Relaxed structures from a DFT study of these cases:
- a Si dangling bond (backed by two O and one Si) with P in place of the Si near the interface of SiO2 on Si0.75Ge0.25(110) strained to Si
- a Si dangling bond (backed by two O and one Si) near the interface of SiO2 on Si0.75Ge0.25(110) strained to Si

They can include metastable forms and reference structures, such as a clean host or a free molecule. Learned potentials proposed many of the starting structures, and made any amorphous part.

A periodic cell (Ge24H5O73PSi127, charge +2), relaxed in r2SCAN:
230
Lattice="10.8886 0 0 0 11.5491 0 -0.1192 0.8476 31.2664" pbc="T T T"
Si 1.514 4.099 0.532
Si 1.499 0.326 0.602
Si 7.943 2.158 0.619
Si 7.975 6.08 0.616
Si 1.47 7.903 0.641
Si 2.875 6.036 0.666
Si 2.736 9.881 0.689
Si 6.634 0.218 0.846
Si 2.911 2.204 0.76
Si 6.691 4.138 0.825
Si 6.714 8.042 0.83
Si 8.084 9.938 0.793
Si 9.502 2.206 2.445
Si 0.031 4.117 2.446
Si 0.018 0.299 2.498
Si 9.501 6.029 2.456
Ge 0.027 7.948 2.564
Si 9.546 9.928 2.613
Si 4.037 6.053 2.705
Si 3.989 9.909 2.684
Si 5.355 0.243 2.781
Si 4.048 2.187 2.783
Ge 5.419 4.117 2.802
Ge 5.409 7.991 2.791
Si 1.243 0.275 4.535
Si 8.172 2.187 4.452
Si 1.289 4.166 4.48
Si 8.213 6.038 4.484
Si 6.788 0.293 4.616
Ge 2.626 2.192 4.646
Si 2.681 6.041 4.596
Si 1.301 7.948 4.604
Ge 2.659 9.891 4.635
Ge 8.198 9.898 4.596
Si 6.861 4.134 4.66
Si 6.829 7.952 4.673
Si -0.024 0.233 6.508
Ge 9.469 2.175 6.473
Ge -0.007 4.138 6.491
Si 4.082 6.047 6.507
Si 9.5 6.093 6.463
Si 5.469 0.249 6.563
Ge 4.079 2.212 6.594
Si 5.479 4.138 6.557
Si -0.013 7.97 6.551
Si 5.446 7.963 6.576
Si 4.084 9.903 6.568
Si 9.514 9.892 6.581
Ge 8.14 6.05 8.425
Ge 1.342 0.275 8.478
Si 6.793 0.27 8.496
Si 2.714 2.211 8.539
Si 8.141 2.18 8.469
Si 1.335 4.113 8.486
Si 6.779 4.106 8.497
Ge 2.727 6.043 8.477
Si 1.336 8.001 8.489
Si 6.754 8.011 8.533
Si 2.745 9.867 8.509
Si 8.16 9.89 8.506
Si 9.491 2.191 10.402
Si 0 4.076 10.421
Si 4.078 6.09 10.441
Ge 9.545 6.066 10.414
Si 0.027 8.011 10.448
Si 9.514 9.905 10.433
Si 4.015 2.207 10.48
Ge 5.429 4.116 10.468
Si 5.44 7.979 10.488
Si 4.033 9.871 10.483
Si -0.023 11.812 10.455
Ge 5.418 11.806 10.459
Si 8.142 2.188 12.335
Si 2.695 2.181 12.418
Si 1.324 4.106 12.37
Si 6.782 4.101 12.433
Ge 8.142 6.048 12.398
Ge 2.689 6.057 12.367
Si 1.313 8.023 12.43
Si 2.716 9.894 12.44
Ge 8.169 9.896 12.406
Si 1.347 11.813 12.381
Si 6.775 11.843 12.424
Si 6.746 8 12.451
Si 4.063 2.177 14.336
Ge 9.519 2.225 14.271
Si 0.016 4.15 14.319
Si 9.53 6.071 14.33
Si 5.438 4.072 14.361
Ge 4.102 6.069 14.354
Si -0.02 7.978 14.377
Si 5.433 8.027 14.41
Si 4.034 9.922 14.414
Si 9.49 9.872 14.4
Ge 0.023 11.782 14.374
Si 5.43 11.818 14.355
Si 1.454 4.109 16.187
Ge 8.09 6.064 16.223
Si 2.778 2.171 16.291
Ge 8.212 2.194 16.295
Si 6.747 4.102 16.305
Si 2.727 6.042 16.282
Si 8.093 9.897 16.289
Si 6.767 11.828 16.288
Ge 1.292 7.978 16.408
Si 6.695 8.024 16.405
Si 2.712 9.918 16.396
Si 1.355 11.852 16.362
Si 0.184 4.214 18.111
Si 9.516 5.962 18.103
Si 4.108 2.182 18.244
Si 9.672 2.331 18.213
Si 4.032 6.005 18.223
Si 9.415 9.959 18.215
Si 5.455 11.8 18.244
Si 5.434 4.113 18.277
Si 10.693 7.975 18.347
Si -0.039 11.803 18.287
Si 5.3 7.949 18.384
Si 4.007 9.969 18.398
H 3.174 2.162 19.411
O 8.596 2.75 19.384
O 8.571 5.504 19.371
O 1.021 4.405 19.533
O 6.368 4.111 19.638
O 3.082 6.043 19.565
O 8.522 10.109 19.589
O 6.446 11.751 19.551
O 0.838 11.534 19.652
O 6.116 7.684 19.802
O 3.118 10.243 19.767
Si 7.951 4.125 19.967
Si 1.909 5.402 20.459
Si 7.425 10.874 20.497
Si 1.774 10.617 20.603
P 0.128 7.946 20.689
O 1.016 6.646 21.031
O 1.101 9.183 21.011
Si 6.113 8.198 21.338
O 6.628 9.732 21.314
O 8.303 4.112 21.511
O 8.095 11.905 21.536
O 2.495 4.593 21.708
O 4.628 8.212 21.996
O 1.965 11.427 21.969
O 7.003 7.222 22.289
O 3.049 2.13 22.534
O 4.941 3.99 22.579
Si 3.344 3.709 22.745
Si 7.696 0.85 23.029
O 6.604 2.031 23.002
Si 8.741 4.611 22.967
O 9.204 6.173 23.003
Si 2.084 0.985 23.152
O 9.982 3.732 23.481
Si 8.122 7.291 23.479
O 0.698 1.672 23.627
Si 6.083 3.432 23.604
Si 4.449 8.341 23.607
O 8.425 8.887 23.653
O 9.02 1.296 23.808
O 7.369 4.396 23.823
O 7.007 11.177 23.795
O 3.213 9.293 23.975
Si 10.219 2.294 24.193
O 4.123 6.867 24.215
O 5.829 8.923 24.24
O 2.928 4.042 24.282
Si 7.231 9.721 24.414
O 2.712 11.801 24.456
H 0.367 9.255 24.844
O 0.797 10.112 24.812
O 5.347 3.283 25.049
O 7.845 6.862 25.039
Si 2.397 10.288 24.963
Si 3.901 3.806 25.568
Si 3.618 6.706 25.75
O 10.158 2.536 25.802
O 2.015 6.969 25.847
O 7.594 9.927 25.977
O 10.303 7.17 26.122
O 9.089 4.89 26.33
O 4.006 5.241 26.318
Si 8.826 6.486 26.273
H 6.689 0.722 26.496
O 3.275 2.691 26.538
O 2.864 10.034 26.501
O 4.378 7.855 26.585
Si 0.818 7.043 26.925
Si 9.48 3.448 26.951
Si 6.772 10.9 26.996
O 5.306 10.291 27.196
Si 4.071 9.286 27.276
O 8.138 2.811 27.615
O 8.148 7.043 27.629
O 1.38 1.313 27.796
O 0.892 5.769 27.893
O 1.023 8.315 27.891
Si 2.654 2.287 27.955
O 10.478 3.595 28.223
O 7.477 10.881 28.457
O 9.868 12.035 28.545
O 2.179 3.629 28.74
O 9.687 9.43 28.723
Si 0.799 4.471 28.821
O 3.851 8.897 28.843
O 3.737 1.486 28.864
O 7.387 4.96 28.946
Si 7.465 3.361 28.978
Si 7.435 6.56 28.982
Si 0.54 12.13 28.956
O 5.945 2.838 29.078
O 5.93 7.158 29.082
Si 0.364 9.188 29.057
Si 8.937 10.819 29.087
O 1.114 10.623 29.15
Si 4.768 7.999 29.832
Si 4.813 2.065 29.913
O 8.32 2.913 30.303
O 8.324 7 30.287
O 0.655 1.339 30.393
O 0.551 4.875 30.376
O 0.488 8.508 30.524
O 3.791 6.986 30.648
O 8.874 10.923 30.701
O 5.522 0.902 30.79
H 3.575 10.753 30.829
O 4.027 3.058 30.929
O 5.508 9.004 30.866
H 5.583 5.027 30.988

A periodic cell (Ge24H5O73PSi127), relaxed in HSE06:
230
Lattice="10.8886 0 0 0 11.5491 0 -0.1192 0.8476 31.2664" pbc="T T T"
Si 1.499 0.326 0.645
Si 1.512 4.101 0.556
Si 7.965 6.085 0.636
Si 7.935 2.171 0.655
Si 2.864 6.046 0.683
Si 1.467 7.907 0.669
Si 2.73 9.886 0.73
Si 2.903 2.209 0.791
Si 6.708 8.04 0.849
Si 8.064 9.943 0.813
Si 6.63 0.228 0.87
Si 6.685 4.143 0.853
Si 0.003 0.31 2.52
Si 9.498 2.209 2.471
Si 0.019 4.128 2.462
Si 9.493 6.029 2.47
Ge 0.013 7.956 2.582
Si 9.54 9.932 2.622
Si 4.028 6.052 2.718
Si 3.992 9.912 2.712
Si 5.349 0.254 2.798
Si 4.051 2.187 2.801
Ge 5.407 4.131 2.827
Ge 5.395 7.999 2.804
Si 8.163 2.199 4.474
Si 1.285 4.168 4.494
Si 8.205 6.048 4.499
Si 1.237 0.275 4.551
Si 6.788 0.295 4.627
Si 2.669 6.052 4.608
Si 1.3 7.947 4.62
Ge 8.187 9.909 4.606
Ge 2.612 2.205 4.654
Si 6.863 4.135 4.672
Si 6.829 7.948 4.678
Ge 2.645 9.907 4.65
Si 10.852 0.247 6.516
Ge 9.469 2.173 6.485
Ge -0.018 4.156 6.5
Si 4.085 6.047 6.505
Si 9.5 6.094 6.468
Si 5.462 0.261 6.568
Ge 4.08 2.213 6.597
Si 5.474 4.15 6.563
Si -0.024 7.984 6.557
Si 5.437 7.975 6.574
Si 4.088 9.902 6.571
Si 9.515 9.893 6.584
Ge 8.127 6.067 8.425
Ge 1.35 0.27 8.474
Si 6.796 0.269 8.494
Si 2.705 2.225 8.537
Si 8.127 2.193 8.471
Si 1.339 4.11 8.484
Si 6.778 4.105 8.497
Ge 2.721 6.055 8.474
Si 1.341 8.002 8.48
Si 6.751 8.011 8.527
Si 2.744 9.876 8.505
Si 8.149 9.902 8.5
Si 9.493 2.19 10.392
Si -0.006 4.086 10.412
Si 4.082 6.091 10.429
Ge 9.551 6.066 10.4
Si 0.025 8.026 10.435
Si 9.518 9.904 10.413
Si -0.031 11.823 10.439
Ge 5.409 11.818 10.448
Si 4.014 2.205 10.469
Ge 5.42 4.128 10.462
Si 5.435 7.991 10.479
Si 4.04 9.863 10.471
Si 8.138 2.195 12.318
Si 2.686 2.19 12.397
Si 1.326 4.103 12.353
Si 6.789 4.096 12.414
Ge 2.681 6.069 12.352
Ge 8.142 6.056 12.386
Si 1.313 8.027 12.41
Si 6.749 7.996 12.433
Si 2.714 9.904 12.417
Ge 8.168 9.902 12.387
Si 1.352 11.808 12.355
Si 6.782 11.839 12.404
Ge 9.53 2.22 14.246
Si 4.067 2.174 14.302
Si 5.435 4.075 14.331
Si 0.018 4.158 14.299
Ge 4.107 6.07 14.33
Si 9.541 6.069 14.307
Ge 0.024 11.781 14.343
Si 5.429 11.827 14.327
Si -0.019 7.984 14.359
Si 5.432 8.039 14.389
Si 4.038 9.923 14.385
Si 9.493 9.864 14.375
Si 1.466 4.105 16.156
Ge 8.093 6.07 16.199
Si 2.783 2.171 16.253
Ge 8.214 2.196 16.266
Si 6.757 4.098 16.261
Si 2.732 6.043 16.263
Si 8.093 9.903 16.263
Si 1.365 11.848 16.327
Si 6.77 11.825 16.258
Ge 1.298 7.974 16.383
Si 6.696 8.025 16.381
Si 2.714 9.92 16.367
Si 0.194 4.216 18.071
Si 9.523 5.956 18.068
Si 4.12 2.181 18.197
Si 9.688 2.331 18.172
Si 5.451 4.105 18.221
Si 4.048 5.991 18.193
Si 9.419 9.963 18.179
Si -0.03 11.806 18.243
Si 5.454 11.797 18.207
Si 10.693 7.976 18.326
Si 5.295 7.949 18.356
Si 4.005 9.972 18.366
H 3.198 2.177 19.37
O 8.64 2.742 19.374
O 8.595 5.489 19.351
O 1.029 4.403 19.498
O 6.425 11.737 19.535
O 6.391 4.087 19.58
O 3.126 5.992 19.555
O 8.533 10.141 19.56
O 0.845 11.549 19.616
O 3.125 10.262 19.744
O 6.099 7.686 19.788
Si 7.968 4.111 19.923
Si 1.914 5.397 20.42
Si 7.422 10.875 20.463
P 0.123 7.943 20.64
Si 1.767 10.617 20.559
O 1.042 6.655 20.974
O 1.095 9.19 20.955
Si 6.12 8.197 21.316
O 6.652 9.722 21.291
O 8.274 4.104 21.482
O 8.069 11.907 21.522
O 2.464 4.591 21.695
O 1.93 11.418 21.943
O 4.645 8.22 21.997
O 7.003 7.224 22.28
O 2.988 2.125 22.516
O 4.903 3.953 22.56
Si 3.303 3.697 22.722
Si 8.704 4.591 22.936
Si 7.669 0.83 23.014
O 6.574 2.006 23.009
O 9.182 6.145 22.993
Si 2.036 0.969 23.126
O 9.931 3.702 23.465
Si 8.118 7.276 23.47
O 0.652 1.647 23.621
Si 6.049 3.413 23.584
Si 4.461 8.341 23.601
O 8.431 8.868 23.649
O 8.983 1.27 23.813
O 7.328 4.385 23.787
O 6.988 11.147 23.771
O 3.244 9.314 23.968
Si 10.177 2.275 24.189
O 4.093 6.878 24.207
O 5.844 8.891 24.249
O 2.905 4.03 24.264
Si 7.238 9.703 24.403
O 2.68 11.801 24.432
H 0.415 9.203 24.818
O 0.818 10.07 24.816
O 5.319 3.279 25.031
O 7.852 6.85 25.034
Si 2.412 10.288 24.955
Si 3.875 3.8 25.549
Si 3.595 6.707 25.741
O 10.119 2.533 25.795
O 1.995 6.97 25.856
O 7.613 9.934 25.955
O 10.292 7.154 26.145
O 9.067 4.883 26.335
O 3.983 5.238 26.288
Si 8.812 6.477 26.285
O 3.254 2.692 26.526
O 2.896 10.046 26.487
H 6.68 12.262 26.473
O 4.362 7.845 26.577
Si 0.808 7.048 26.946
Si 9.469 3.447 26.961
Si 6.789 10.896 26.981
O 5.336 10.262 27.18
Si 4.087 9.279 27.273
O 8.142 2.811 27.649
O 8.126 7.035 27.633
O 1.389 1.317 27.824
O 0.896 5.785 27.918
O 1.012 8.326 27.896
Si 2.659 2.296 27.96
O 10.492 3.61 28.205
O 7.503 10.894 28.428
O 9.884 12.039 28.577
O 2.185 3.646 28.721
O 9.696 9.443 28.736
Si 0.805 4.477 28.833
O 3.871 8.897 28.835
O 3.76 1.512 28.851
O 7.385 4.963 28.943
Si 7.467 3.368 29.013
Si 7.425 6.559 29
Si 0.555 12.132 28.989
O 5.947 2.853 29.104
O 5.919 7.151 29.089
Si 0.369 9.197 29.076
Si 8.942 10.827 29.103
O 1.126 10.625 29.151
Si 4.767 8 29.849
Si 4.809 2.083 29.935
O 8.318 2.933 30.333
O 8.312 6.992 30.298
O 0.674 1.332 30.42
O 0.562 4.864 30.384
O 0.495 8.525 30.536
O 3.777 7.002 30.655
O 8.838 10.918 30.705
O 5.517 0.925 30.808
O 3.996 3.063 30.93
O 5.516 9.004 30.866
H 3.56 10.752 30.862
H 5.586 5.032 31.008
